Relaxed surfaces of Nb3C2N7Zr6 (R-3m)

Miller indices refer to the conventional cell with roughly a = 3.2 Å, c = 72.7 Å. A slab's termination, or an adsorbate's site, needn't be the most stable one. Unless it was free, the lattice is the bulk crystal's, which may come from another functional.

A (01-12) slab (8 C, 28 N, 12 Nb and 24 Zr atoms), relaxed in r2SCAN:
72
Lattice="3.178 0 0 0 24.1845 0 0 0 28.1027" pbc="T T F"
Zr 0 15.95 7.722
N 1.589 14.49 8.288
N 1.589 17.34 8.524
Nb 0 2.162 8.642
C 1.589 0.838 9.218
Zr 0 13.186 9.191
N 1.589 3.566 9.322
Zr 0 18.449 9.621
N 1.589 11.715 9.843
Nb 0 23.767 10.152
Zr 0 4.747 10.336
Zr 1.589 15.746 10.311
N 1.589 19.66 10.608
Zr 0 10.411 10.76
C 1.589 22.388 10.803
Nb 1.589 2.102 11.125
N 0 14.275 11.061
N 1.589 6.046 11.182
N 0 17.105 11.292
N 1.589 8.978 11.475
Nb 0 21.054 11.577
C 0 0.717 11.906
Zr 1.589 12.889 11.904
N 0 3.454 12.03
Zr 0 7.451 12.158
Zr 1.589 18.295 12.36
N 0 11.456 12.622
Nb 1.589 23.535 12.763
Zr 1.589 4.726 13.044
Zr 0 15.505 13.092
N 0 19.47 13.35
Zr 1.589 10.085 13.493
C 0 22.141 13.494
Nb 0 1.925 13.806
N 1.589 14.063 13.892
N 0 5.909 14.002
N 1.589 16.814 14.101
N 0 8.66 14.211
Nb 1.589 20.798 14.297
C 1.589 0.582 14.609
Zr 0 12.637 14.61
N 1.589 3.253 14.753
Zr 1.589 7.218 15.011
Zr 0 17.997 15.059
Nb 0 23.373 15.34
N 1.589 11.267 15.481
Zr 0 4.428 15.742
Zr 1.589 15.272 15.944
N 1.589 19.269 16.072
Zr 0 9.834 16.199
C 1.589 22.005 16.197
Nb 1.589 1.668 16.526
N 0 13.744 16.627
N 1.589 5.618 16.811
N 0 16.676 16.921
N 1.589 8.448 17.042
Nb 0 20.621 16.978
C 0 0.335 17.3
Zr 1.589 12.312 17.343
N 0 3.062 17.494
Zr 0 6.976 17.792
Zr 1.589 17.976 17.766
Nb 1.589 23.14 17.95
N 0 11.007 18.259
Zr 1.589 4.274 18.481
N 0 19.157 18.781
Zr 1.589 9.537 18.911
C 0 21.884 18.884
Nb 1.589 20.561 19.46
N 0 5.383 19.579
N 0 8.233 19.815
Zr 1.589 6.773 20.381

A (0 1 -1 14) slab (10 C, 35 N, 15 Nb and 30 Zr atoms), relaxed in r2SCAN:
90
Lattice="3.178 0 0 0 27.3219 0 0 0 27.6362" pbc="T T F"
N 0 15.285 7.597
N 0 26.97 7.925
N 1.589 11.704 8.412
Zr 0 13.374 8.433
Zr 1.589 16.146 8.595
N 1.589 8.549 8.844
Zr 0 10.18 8.755
Zr 1.589 0.609 8.85
C 1.589 23.652 8.908
Nb 0 25.191 8.895
N 1.589 5.297 9.188
Zr 0 6.884 9.169
C 1.589 20.482 9.196
Nb 0 22.115 9.216
Zr 0 3.701 9.547
Nb 0 19.056 9.534
N 1.589 14.226 9.8
N 0 16.907 10.208
N 1.589 26.09 10.164
N 0 1.49 10.413
Zr 1.589 12.066 10.81
N 0 10.395 10.889
Zr 1.589 8.807 11.157
Zr 0 14.967 11.197
Nb 1.589 24.006 11.162
N 0 7.201 11.348
C 0 22.417 11.272
Zr 1.589 5.57 11.512
Nb 1.589 20.805 11.477
Zr 0 26.897 11.509
C 0 19.249 11.637
N 0 3.978 11.78
Nb 1.589 17.669 11.754
Zr 1.589 2.311 11.905
N 0 12.904 12.26
N 0 24.824 12.577
N 1.589 15.598 12.675
N 1.589 0.201 12.943
Zr 0 10.751 13.23
N 1.589 9.089 13.404
Nb 0 22.708 13.504
Zr 0 7.519 13.631
Zr 1.589 13.589 13.668
C 1.589 21.146 13.675
N 1.589 5.898 13.818
Nb 0 19.559 13.818
Zr 0 4.277 14.005
C 1.589 17.972 13.961
Zr 1.589 25.529 13.968
Nb 0 16.41 14.132
N 1.589 2.707 14.232
Zr 0 1.045 14.406
N 1.589 11.595 14.693
N 1.589 23.52 14.961
N 0 14.294 15.059
N 0 26.214 15.376
Zr 1.589 9.485 15.731
N 0 7.818 15.856
Nb 1.589 21.449 15.882
C 0 19.869 15.999
Zr 1.589 6.226 16.124
Zr 0 12.221 16.127
Nb 1.589 18.313 16.159
N 0 4.595 16.288
C 0 16.701 16.364
Zr 0 24.151 16.44
Zr 1.589 2.989 16.479
Nb 1.589 15.112 16.474
N 0 1.401 16.747
Zr 1.589 27.052 16.827
N 0 10.306 17.224
N 0 22.211 17.428
N 1.589 13.027 17.472
N 1.589 24.892 17.837
Zr 0 8.095 18.089
Nb 0 20.062 18.102
N 1.589 6.499 18.449
Nb 0 17.003 18.42
C 1.589 18.636 18.44
Zr 0 4.912 18.467
Nb 0 13.927 18.741
C 1.589 15.466 18.728
N 1.589 3.247 18.792
Zr 1.589 11.187 18.786
Zr 0 1.616 18.881
Zr 1.589 22.972 19.042
N 1.589 0.092 19.224
Zr 0 25.744 19.203
N 0 12.148 19.711
N 0 23.833 20.039

A (10-11) slab (8 C, 28 N, 12 Nb and 24 Zr atoms), relaxed in r2SCAN with the first 33 atoms held:
72
Lattice="3.178 0 0 -1.589 24.1322 0 0 0 28.4926" pbc="T T F"
Zr 1.589 10.816 11.774
Zr 1.589 5.394 11.981
Nb 1.589 0.105 12.182
Zr 0 18.947 12.383
Zr 0 13.526 12.589
N 0 9.523 12.742
N 0 6.685 12.85
Nb 0 2.72 13.001
C 1.589 22.984 13.148
N 1.589 20.292 13.25
Zr 1.589 16.299 13.402
N 1.589 12.223 13.557
Zr 1.589 8.147 13.712
N 1.589 4.154 13.864
C 1.589 1.462 13.966
Nb 0 21.727 14.114
N 0 17.761 14.264
N 0 14.923 14.372
Zr 0 10.92 14.525
Zr 0 5.499 14.731
Nb 0 0.209 14.932
Zr 1.589 19.052 15.133
Zr 1.589 13.63 15.34
N 1.589 9.628 15.492
N 1.589 6.79 15.6
Nb 1.589 2.824 15.751
C 0 23.088 15.898
N 0 20.397 16
Zr 0 16.404 16.152
N 0 12.328 16.307
Zr 0 8.252 16.462
N 0 4.259 16.614
C 0 1.567 16.717
Nb 0 2.464 7.846
Zr 1.589 16.06 8.078
N 1.589 3.925 8.381
C 1.589 1.188 8.531
N 0 17.545 8.704
N 0 14.667 8.813
Zr 0 5.221 9.281
Nb 0 0.032 9.591
Zr 1.589 18.802 9.659
Zr 1.589 13.468 9.868
N 1.589 6.606 9.993
Nb 1.589 2.633 10.31
C 0 22.861 10.409
N 0 20.122 10.5
Zr 0 16.174 10.651
N 0 12.134 10.761
Zr 0 7.939 10.989
N 0 4.07 11.085
C 0 1.351 11.223
Nb 1.589 21.631 11.351
N 1.589 17.649 11.461
N 1.589 14.784 11.579
Nb 1.589 21.807 16.802
N 1.589 17.905 17.051
N 1.589 14.96 17.158
Zr 1.589 11.004 17.264
Zr 1.589 5.632 17.443
Nb 1.589 0.279 17.53
Zr 0 19.256 17.817
Zr 0 13.637 18.04
N 0 9.711 18.265
N 0 6.85 18.452
C 1.589 23.243 18.579
N 1.589 20.509 18.736
Zr 1.589 8.363 19.134
N 1.589 12.449 19.094
Nb 0 21.972 19.279
Zr 0 10.937 20.036
N 1.589 9.798 20.692

A (01-15) slab (8 C, 28 N, 12 Nb and 24 Zr atoms), relaxed in r2SCAN with the first 34 atoms held:
72
Lattice="3.178 0 0 1.589 24.5472 0 0 0 28.5301" pbc="T T F"
Zr 1.589 14.995 11.739
N 1.589 5.235 11.751
N 3.178 2.541 12.172
N 1.589 8.025 12.281
Nb 3.178 23.004 12.329
N 3.178 13.437 12.377
N 1.589 18.92 12.486
Zr 3.178 6.466 12.919
N 3.178 16.227 12.908
Zr 1.589 11.96 13.03
C 1.589 21.566 12.989
Zr 1.589 3.657 13.318
Nb 3.178 20.125 13.649
Nb 3.178 0.822 13.713
N 3.178 10.473 13.681
Zr 1.589 17.29 14.044
Zr 1.589 8.987 14.332
Zr 3.178 14.481 14.443
C 3.178 23.928 14.372
N 3.178 4.72 14.454
N 1.589 2.027 14.876
N 3.178 7.51 14.985
Nb 1.589 22.49 15.033
N 1.589 12.922 15.081
N 3.178 18.406 15.19
Zr 1.589 5.952 15.622
N 1.589 15.712 15.611
Zr 3.178 11.446 15.734
C 3.178 21.052 15.693
Zr 3.178 3.143 16.022
Nb 1.589 0.308 16.417
N 1.589 9.959 16.385
Nb 1.589 19.611 16.353
Zr 3.178 16.775 16.747
N 3.178 17.133 7.8
Nb 3.178 1.755 8.64
Zr 1.589 18.196 8.603
C 1.589 0.352 9.023
Zr 3.178 15.488 9.116
N 1.589 3.057 9.499
N 1.589 13.938 9.573
N 3.178 19.382 9.804
Nb 1.589 23.528 9.784
N 1.589 16.743 10.182
C 3.178 22.074 10.287
Zr 3.178 12.55 10.378
Zr 3.178 4.077 10.673
N 1.589 11.001 10.898
Nb 1.589 20.662 10.933
Nb 1.589 1.347 11.083
Zr 3.178 17.86 11.356
Zr 3.178 9.567 11.69
C 1.589 24.43 11.674
Zr 3.178 8.482 17.033
Zr 1.589 13.831 17.099
C 1.589 23.436 17.06
N 1.589 4.191 17.213
N 3.178 1.573 17.588
Nb 3.178 21.986 17.579
N 1.589 7.009 17.727
N 1.589 17.943 17.847
N 3.178 12.38 17.861
Zr 3.178 5.455 18.326
Zr 1.589 10.857 18.385
C 1.589 20.63 18.379
Zr 1.589 2.667 18.713
Nb 3.178 19.217 18.738
N 3.178 9.433 19.184
Zr 1.589 7.903 19.695
N 3.178 3.676 19.917
N 3.178 6.506 20.454
Zr 1.589 4.982 20.863
